Relaxed point defects in Zn4Ta2O9 (P-3c1)

Each is one defect in a periodic cell, named by the atoms that it adds and removes. Nearby atoms may have rearranged, and its site needn't be the most stable one. Unless it was free, the lattice is the bulk crystal's, which may come from another functional.

V in place of one Zn atom (O72Ta16VZn31, charge +3), loosely relaxed in r2SCAN:
120
Lattice="10.3434 0 0 5.1717 8.9576 0 0 0 14.153" pbc="T T T"
Zn 5.131 2.954 0.19
Zn 10.343 2.984 0.231
Zn 7.802 7.444 0.191
Zn 12.923 7.514 0.191
O 3.449 0.087 1.186
O 0.952 1.425 1.21
O 6.108 1.446 1.186
O 8.516 2.939 1.208
O 6.002 4.581 1.175
O 11.217 4.589 1.207
O 3.551 5.943 1.173
O 5.957 7.387 1.175
O 11.128 7.422 1.188
O 8.649 0.132 1.279
O 3.318 2.943 1.278
O 8.719 5.879 1.279
Ta 5.17 0.001 1.979
Ta 7.679 4.452 1.958
Ta 12.945 4.556 1.959
Ta 5.233 8.903 1.962
Zn 2.588 1.484 2.699
Zn 7.749 1.492 2.695
Zn 10.351 5.981 2.686
Zn 5.171 5.971 2.796
O 1.449 0.003 3.54
O 6.651 0.044 3.53
O 4.393 1.26 3.529
O 7.04 3.22 3.539
O 12.198 5.73 3.536
O 9.643 7.653 3.53
O 9.667 1.531 3.613
O 11.939 3.123 3.609
O 9.421 4.291 3.609
O 4.015 4.434 3.552
O 7.075 5.737 3.552
O 14.763 7.735 3.554
Zn 5.168 2.921 4.281
Zn 7.816 7.489 4.277
Zn 12.875 7.499 4.282
V 10.345 2.988 4.424
Ta 2.63 4.53 5.098
Ta 7.685 4.491 5.103
Ta 5.195 8.888 5.101
Ta 10.341 8.957 5.079
O 11.05 1.628 5.775
O 3.503 3.042 5.848
O 8.81 3.046 5.776
O 11.16 4.279 5.771
O 8.539 5.994 5.846
O 5.944 1.553 5.86
O 6.031 4.382 5.922
O 13.707 6.019 5.923
O 6.115 7.51 5.925
O 11.3 7.509 5.858
O 8.611 8.852 5.86
O 13.811 8.876 5.851
Zn 2.594 1.498 6.862
Zn 7.757 1.48 6.862
Zn 10.33 5.976 6.862
Zn 5.171 5.97 6.963
Zn 7.773 7.473 7.349
Zn 5.171 2.962 7.351
Zn 12.912 7.474 7.352
Zn 10.342 2.984 7.486
O 1.684 0.125 8.211
O 9.389 1.416 8.242
O 1.834 2.944 8.239
O 7.024 2.954 8.211
O 9.46 4.593 8.238
O 11.977 5.873 8.209
O 6.879 0.106 8.255
O 4.222 1.425 8.256
O 4.303 4.561 8.268
O 6.824 5.924 8.27
O 4.385 7.423 8.272
O 9.58 7.42 8.255
Ta 2.592 4.481 9.074
Ta 7.749 4.482 9.074
Ta 5.171 8.947 9.075
Ta 10.341 8.955 9.071
Zn 2.588 1.49 9.903
Zn 7.754 1.489 9.903
Zn 10.341 5.975 9.904
Zn 5.171 5.971 9.95
O 8.866 0.004 10.616
O 5.907 1.28 10.61
O 11.078 1.284 10.606
O 3.32 3.194 10.613
O 8.502 3.196 10.606
O 6.282 4.472 10.607
O 11.447 4.474 10.605
O 8.498 5.755 10.614
O 13.659 5.758 10.606
O 5.915 7.682 10.608
O 11.085 7.676 10.61
O 8.864 8.953 10.611
Zn 5.169 2.985 11.331
Zn 10.343 2.985 11.344
Zn 7.758 7.462 11.334
Zn 12.929 7.465 11.333
Ta 5.171 -0.001 12.152
Ta 10.34 0.015 12.156
Ta 7.772 4.472 12.154
Ta 12.916 4.466 12.153
O 4.392 1.525 12.968
O 9.578 1.536 12.986
O 11.981 3.046 12.985
O 6.806 3.055 12.962
O 4.286 4.36 12.972
O 9.471 4.37 12.984
O 7.008 6.008 12.975
O 12.174 6.012 12.96
O 9.41 7.518 12.967
O 14.564 7.542 12.974
O 6.878 8.842 12.961
O 12.055 8.866 12.969
Zn 5.171 5.971 13.815
Zn 2.576 1.477 13.876
Zn 7.749 1.507 13.875
Zn 10.361 5.97 13.872

V in place of one Zn atom (O72Ta16VZn31, charge +1, atomic moments summing to 1.9 μB), loosely relaxed in r2SCAN:
120
Lattice="10.3434 0 0 5.1717 8.9576 0 0 0 14.153" pbc="T T T"
Zn 5.164 2.982 0.227
Zn 10.346 2.985 0.215
Zn 7.765 7.456 0.232
Zn 12.929 7.473 0.224
O 3.457 0.095 1.186
O 8.629 0.107 1.216
O 0.949 1.43 1.17
O 6.111 1.435 1.187
O 3.346 2.941 1.221
O 8.528 2.933 1.176
O 6.052 4.58 1.195
O 11.212 4.584 1.18
O 3.531 5.908 1.187
O 8.712 5.9 1.231
O 5.939 7.415 1.197
O 11.117 7.422 1.187
Ta 0.016 0.005 1.982
Ta 7.758 4.45 1.988
Ta 12.917 4.494 1.989
Ta 10.343 8.956 1.988
Zn 2.583 1.499 2.779
Zn 7.769 1.483 2.784
Zn 5.176 5.966 2.785
Zn 10.336 5.965 2.784
O 6.648 0.01 3.539
O 4.417 1.274 3.535
O 9.629 1.314 3.544
O 7.02 3.2 3.529
O 4.054 4.463 3.54
O 12.192 5.752 3.528
O 9.614 7.669 3.538
O 14.77 7.676 3.545
O 6.648 8.95 3.53
O 12.101 3.184 3.551
O 9.302 4.41 3.574
O 7.04 5.747 3.551
Zn 5.177 2.963 4.261
Zn 7.771 7.477 4.267
Zn 12.906 7.462 4.262
V 10.361 2.98 4.492
Ta 2.615 4.492 5.069
Ta 7.729 4.501 5.075
Ta 5.149 8.917 5.061
Ta 10.339 8.955 5.08
O 11.084 1.593 5.803
O 8.744 3.032 5.801
O 11.201 4.362 5.839
O 5.938 1.541 5.873
O 3.521 3.042 5.876
O 6.038 4.377 5.895
O 8.524 6.006 5.886
O 13.698 6.014 5.892
O 6.112 7.525 5.888
O 11.289 7.521 5.878
O 8.618 8.856 5.877
O 13.799 8.861 5.881
Zn 2.582 1.494 6.844
Zn 7.75 1.49 6.844
Zn 5.168 5.974 6.879
Zn 10.34 5.977 6.853
Zn 5.166 2.977 7.317
Zn 7.762 7.469 7.317
Zn 12.921 7.466 7.319
Zn 10.342 2.994 7.432
O 1.694 0.114 8.232
O 9.394 1.427 8.248
O 7.005 2.952 8.231
O 11.981 5.895 8.243
O 6.882 0.102 8.264
O 4.223 1.43 8.262
O 1.825 2.943 8.256
O 4.302 4.575 8.266
O 9.462 4.59 8.257
O 6.811 5.919 8.263
O 4.396 7.42 8.265
O 9.575 7.422 8.266
Ta 5.17 0.001 9.071
Ta 2.591 4.484 9.073
Ta 7.746 4.484 9.07
Ta 5.17 8.951 9.068
Zn 2.587 1.493 9.89
Zn 7.755 1.491 9.887
Zn 5.17 5.972 9.898
Zn 10.34 5.974 9.896
O 3.692 0 10.613
O 5.909 1.281 10.612
O 11.079 1.282 10.604
O 3.327 3.197 10.612
O 8.498 3.197 10.604
O 6.279 4.476 10.607
O 11.45 4.477 10.608
O 8.491 5.76 10.611
O 13.664 5.761 10.606
O 5.914 7.678 10.603
O 11.083 7.676 10.613
O 14.037 8.956 10.61
Zn 10.342 2.985 11.345
Zn 5.172 2.984 11.352
Zn 7.758 7.466 11.353
Zn 12.927 7.465 11.35
Ta 5.17 -0.001 12.156
Ta 10.342 0.002 12.154
Ta 2.586 4.475 12.153
Ta 7.762 4.478 12.156
O 4.402 1.533 12.964
O 9.574 1.533 12.96
O 6.812 3.047 12.955
O 11.987 3.044 12.96
O 4.297 4.374 12.969
O 9.472 4.376 12.961
O 6.995 6.01 12.971
O 12.164 6.011 12.955
O 9.399 7.523 12.964
O 14.571 7.528 12.966
O 6.883 8.849 12.954
O 12.056 8.855 12.961
Zn 2.587 1.487 13.908
Zn 7.753 1.492 13.906
Zn 5.174 5.973 13.901
Zn 10.347 5.974 13.908

V in place of one Zn atom (O72Ta16VZn31, charge -1, atomic moments summing to 2 μB), loosely relaxed in r2SCAN:
120
Lattice="10.3434 0 0 5.1717 8.9576 0 0 0 14.153" pbc="T T T"
V 10.345 2.984 0.109
Zn 5.17 2.989 0.238
Zn 7.757 7.46 0.239
Zn 12.934 7.465 0.237
O 3.456 0.098 1.207
O 8.617 0.103 1.212
O 0.951 1.421 1.186
O 6.116 1.437 1.208
O 3.361 2.935 1.208
O 8.518 2.95 1.18
O 6.039 4.583 1.197
O 11.224 4.586 1.182
O 3.534 5.915 1.198
O 8.71 5.925 1.217
O 5.939 7.42 1.193
O 11.116 7.425 1.202
Ta 0.004 0.003 2.001
Ta 7.759 4.472 2
Ta 12.922 4.48 2.001
Ta 10.343 8.956 2.011
Zn 2.596 1.496 2.821
Zn 7.754 1.479 2.824
Zn 5.171 5.971 2.794
Zn 10.332 5.98 2.823
O 1.483 0.007 3.536
O 9.601 1.288 3.541
O 7.022 3.189 3.535
O 12.186 3.195 3.541
O 4.067 4.484 3.549
O 9.24 4.478 3.543
O 12.178 5.762 3.534
O 4.434 7.672 3.548
O 4.437 1.291 3.551
O 7.01 5.762 3.55
O 9.594 7.68 3.551
O 11.824 8.948 3.551
Zn 5.176 2.997 4.262
Zn 10.343 2.986 4.271
Zn 7.746 7.464 4.262
Zn 12.935 7.456 4.263
Ta 5.17 0.001 5.091
Ta 2.589 4.478 5.079
Ta 7.757 4.484 5.081
Ta 15.512 8.956 5.078
O 5.942 1.536 5.894
O 11.114 1.537 5.883
O 3.524 3.04 5.889
O 8.701 3.04 5.88
O 6.036 4.371 5.875
O 11.211 4.38 5.882
O 8.531 6.011 5.894
O 13.695 6.022 5.876
O 6.124 7.521 5.874
O 11.286 7.52 5.891
O 8.626 8.858 5.893
O 13.799 8.863 5.889
Zn 2.583 1.493 6.849
Zn 7.759 1.496 6.849
Zn 5.172 5.971 6.832
Zn 10.346 5.969 6.85
Zn 5.173 2.98 7.299
Zn 10.343 2.985 7.296
Zn 7.762 7.467 7.3
Zn 12.924 7.466 7.299
O 1.719 0.102 8.27
O 6.892 0.101 8.277
O 4.226 1.437 8.28
O 9.404 1.439 8.278
O 1.812 2.944 8.274
O 6.989 2.94 8.268
O 4.307 4.578 8.256
O 9.476 4.573 8.277
O 6.813 5.918 8.259
O 11.985 5.915 8.271
O 4.4 7.417 8.254
O 9.575 7.418 8.276
Ta 2.598 4.481 9.066
Ta 7.75 4.484 9.067
Ta 5.171 8.944 9.066
Ta 10.345 8.956 9.08
Zn 2.592 1.491 9.871
Zn 7.755 1.487 9.872
Zn 5.173 5.971 9.88
Zn 10.342 5.977 9.872
O 8.866 0 10.608
O 0.751 1.278 10.613
O 5.913 1.285 10.617
O 3.327 3.194 10.608
O 8.493 3.187 10.613
O 6.271 4.476 10.602
O 11.449 4.488 10.612
O 3.33 5.768 10.601
O 8.499 5.759 10.61
O 5.921 7.666 10.601
O 11.089 7.671 10.617
O 8.862 8.956 10.618
Zn 10.345 2.985 11.211
Zn 5.172 2.986 11.352
Zn 7.76 7.464 11.352
Zn 12.931 7.465 11.352
Ta 2.595 4.484 12.143
Ta 7.751 4.484 12.144
Ta 5.173 8.947 12.144
Ta 5.173 0 12.155
O 4.314 4.375 12.949
O 14.562 7.512 12.948
O 4.404 1.533 12.967
O 9.567 1.506 12.971
O 6.814 3.043 12.954
O 12.011 3.049 12.966
O 9.457 4.398 12.967
O 6.986 6.023 12.955
O 12.161 6.012 12.959
O 9.4 7.523 12.963
O 6.89 8.854 12.953
O 12.06 8.855 12.962
Zn 2.597 1.482 13.94
Zn 7.744 1.487 13.939
Zn 5.171 5.971 13.915
Zn 10.346 5.986 13.941

V in place of one Zn atom (O72Ta16VZn31, atomic moments summing to 2.7 μB), loosely relaxed in r2SCAN:
120
Lattice="10.3434 0 0 5.1717 8.9576 0 0 0 14.153" pbc="T T T"
Zn 5.166 2.985 0.233
Zn 10.343 2.985 0.236
Zn 7.76 7.459 0.231
Zn 12.931 7.468 0.233
O 3.459 0.098 1.181
O 8.624 0.108 1.202
O 0.944 1.425 1.165
O 6.112 1.431 1.182
O 3.35 2.935 1.201
O 8.52 2.946 1.167
O 6.045 4.579 1.186
O 11.218 4.584 1.167
O 3.526 5.908 1.181
O 8.709 5.911 1.199
O 5.939 7.426 1.181
O 11.112 7.425 1.182
Ta 0.008 0 1.987
Ta 7.754 4.47 1.988
Ta 12.921 4.483 1.987
Ta 10.341 8.956 1.99
Zn 2.593 1.501 2.792
Zn 7.76 1.478 2.786
Zn 5.171 5.969 2.819
Zn 10.331 5.973 2.791
O 1.48 0.01 3.522
O 4.438 1.287 3.533
O 9.607 1.294 3.538
O 7.028 3.186 3.525
O 12.173 3.195 3.538
O 4.056 4.475 3.532
O 9.246 4.466 3.54
O 7.022 5.753 3.532
O 12.178 5.758 3.523
O 4.434 7.681 3.531
O 9.594 7.679 3.533
O 11.821 8.946 3.533
Zn 5.179 2.994 4.277
Zn 7.742 7.464 4.279
Zn 12.935 7.453 4.274
V 10.343 2.983 4.534
Ta 10.335 0.037 5.059
Ta 7.795 4.462 5.06
Ta 12.9 4.453 5.06
Ta 10.343 8.956 5.072
O 6.056 4.363 5.849
O 6.12 7.541 5.848
O 5.935 1.532 5.882
O 11.14 1.556 5.903
O 3.514 3.048 5.889
O 8.709 3.008 5.907
O 11.181 4.39 5.9
O 8.528 5.998 5.888
O 13.68 6.008 5.85
O 11.287 7.526 5.882
O 8.632 8.852 5.882
O 13.811 8.866 5.887
Zn 5.171 5.971 6.771
Zn 2.603 1.486 6.865
Zn 7.742 1.477 6.865
Zn 10.338 5.987 6.864
Zn 5.176 2.992 7.285
Zn 7.747 7.465 7.285
Zn 12.932 7.455 7.285
Zn 10.342 2.984 7.437
O 4.304 4.583 8.246
O 6.805 5.912 8.245
O 4.404 7.414 8.244
O 1.708 0.097 8.26
O 6.883 0.091 8.26
O 4.234 1.435 8.259
O 9.389 1.424 8.295
O 1.826 2.939 8.294
O 6.988 2.948 8.259
O 9.468 4.589 8.295
O 11.989 5.908 8.259
O 9.568 7.425 8.26
Ta 2.603 4.492 9.07
Ta 7.734 4.486 9.071
Ta 5.174 8.932 9.071
Ta 10.342 8.956 9.066
Zn 2.582 1.497 9.89
Zn 7.762 1.491 9.89
Zn 5.17 5.97 9.856
Zn 10.34 5.965 9.891
O 3.693 0.003 10.609
O 5.913 1.278 10.61
O 11.078 1.277 10.613
O 3.334 3.2 10.615
O 8.496 3.199 10.613
O 6.275 4.482 10.605
O 11.455 4.477 10.613
O 3.328 5.76 10.605
O 8.487 5.763 10.615
O 5.91 7.669 10.605
O 11.079 7.672 10.61
O 14.036 8.946 10.615
Zn 10.343 2.985 11.343
Zn 5.176 2.984 11.354
Zn 7.757 7.469 11.354
Zn 12.924 7.461 11.354
Ta 5.171 -0.001 12.154
Ta 10.338 0 12.156
Ta 2.586 4.472 12.157
Ta 7.76 4.48 12.156
O 6.806 3.045 12.946
O 12.164 6.017 12.946
O 6.889 8.847 12.944
O 4.401 1.531 12.958
O 9.573 1.532 12.959
O 11.985 3.043 12.958
O 4.296 4.374 12.967
O 9.471 4.376 12.958
O 6.99 6.009 12.968
O 9.401 7.522 12.956
O 14.571 7.526 12.967
O 12.056 8.856 12.957
Zn 2.584 1.487 13.915
Zn 7.755 1.495 13.914
Zn 5.171 5.971 13.919
Zn 10.347 5.972 13.913

V in place of one Zn atom (O72Ta16VZn31, charge +2, atomic moments summing to 0.9 μB), loosely relaxed in r2SCAN:
120
Lattice="10.3434 0 0 5.1717 8.9576 0 0 0 14.153" pbc="T T T"
V 10.3 2.991 0.118
Zn 5.187 2.976 0.227
Zn 7.754 7.488 0.217
Zn 12.93 7.461 0.251
O 11.169 1.538 1.109
O 8.784 3.077 1.107
O 11.208 4.425 1.106
O 3.453 0.13 1.211
O 8.613 0.14 1.198
O 6.161 1.435 1.213
O 3.373 2.927 1.191
O 6.09 4.571 1.151
O 3.533 5.898 1.183
O 8.713 5.95 1.198
O 11.103 7.405 1.22
O 5.932 7.454 1.173
Ta 5.175 0.008 2.003
Ta 10.341 0.018 1.984
Ta 2.591 4.458 1.984
Ta 7.752 4.554 2.014
Zn 5.139 5.991 2.824
Zn 7.73 1.429 2.892
Zn 2.652 1.494 2.877
Zn 10.333 6.033 2.887
O 1.468 0.036 3.492
O 4.49 1.303 3.549
O 9.595 1.3 3.53
O 1.858 3.183 3.532
O 7.075 3.193 3.476
O 4.07 4.462 3.516
O 9.253 4.504 3.537
O 12.18 5.735 3.495
O 7.022 5.771 3.495
O 14.764 7.704 3.511
O 9.564 7.716 3.55
O 11.813 8.9 3.555
Zn 5.222 3.009 4.287
Zn 10.351 2.993 4.263
Zn 12.937 7.424 4.301
Zn 7.724 7.493 4.306
Ta 5.175 0 5.105
Ta 10.327 0.016 5.077
Ta 2.591 4.457 5.079
Ta 7.79 4.473 5.085
O 6.048 4.377 5.834
O 6.119 7.524 5.843
O 5.951 1.543 5.889
O 11.114 1.537 5.88
O 3.534 3.046 5.901
O 8.703 3.04 5.889
O 11.217 4.375 5.873
O 8.523 6.01 5.889
O 13.701 6.016 5.851
O 11.289 7.517 5.897
O 8.623 8.856 5.892
O 13.806 8.86 5.898
Zn 2.582 1.489 6.849
Zn 5.174 5.971 6.828
Zn 10.348 5.965 6.849
Zn 7.758 1.492 6.862
Zn 5.172 2.982 7.314
Zn 10.348 2.981 7.302
Zn 7.758 7.465 7.319
Zn 12.927 7.462 7.319
O 1.706 0.093 8.274
O 6.89 0.104 8.278
O 4.221 1.428 8.272
O 9.408 1.431 8.279
O 1.813 2.946 8.277
O 6.985 2.949 8.27
O 4.307 4.58 8.278
O 9.465 4.567 8.271
O 6.805 5.911 8.271
O 11.99 5.904 8.272
O 4.402 7.41 8.277
O 9.578 7.412 8.275
Ta 2.593 4.474 9.075
Ta 7.755 4.48 9.071
Ta 15.507 8.948 9.075
Ta 10.344 8.954 9.072
Zn 2.596 1.476 9.851
Zn 7.739 1.484 9.86
Zn 5.17 5.969 9.885
Zn 10.347 5.988 9.854
O 8.875 0.028 10.641
O 0.757 1.271 10.626
O 5.901 1.284 10.619
O 3.283 3.184 10.641
O 8.479 3.18 10.625
O 6.279 4.47 10.647
O 11.444 4.499 10.627
O 8.515 5.732 10.631
O 13.661 5.753 10.647
O 5.912 7.675 10.645
O 11.088 7.678 10.618
O 8.864 8.946 10.616
Zn 10.341 2.985 11.118
Zn 5.138 2.98 11.324
Zn 7.772 7.442 11.322
Zn 12.935 7.483 11.336
Ta 10.337 8.954 12.146
Ta 7.749 4.466 12.16
Ta 12.91 4.493 12.164
Ta 5.194 8.955 12.162
O 4.426 1.546 12.96
O 9.617 1.579 13.029
O 6.869 3.035 13.018
O 11.888 3.064 13.039
O 9.495 4.348 13.017
O 4.277 4.363 12.961
O 6.997 6.001 12.96
O 12.151 5.997 13.002
O 9.376 7.535 12.961
O 14.576 7.546 12.972
O 12.051 8.816 12.957
O 6.884 8.892 12.992
Zn 7.714 1.421 13.905
Zn 2.639 1.496 13.934
Zn 5.17 5.971 13.905
Zn 10.331 6.027 13.933
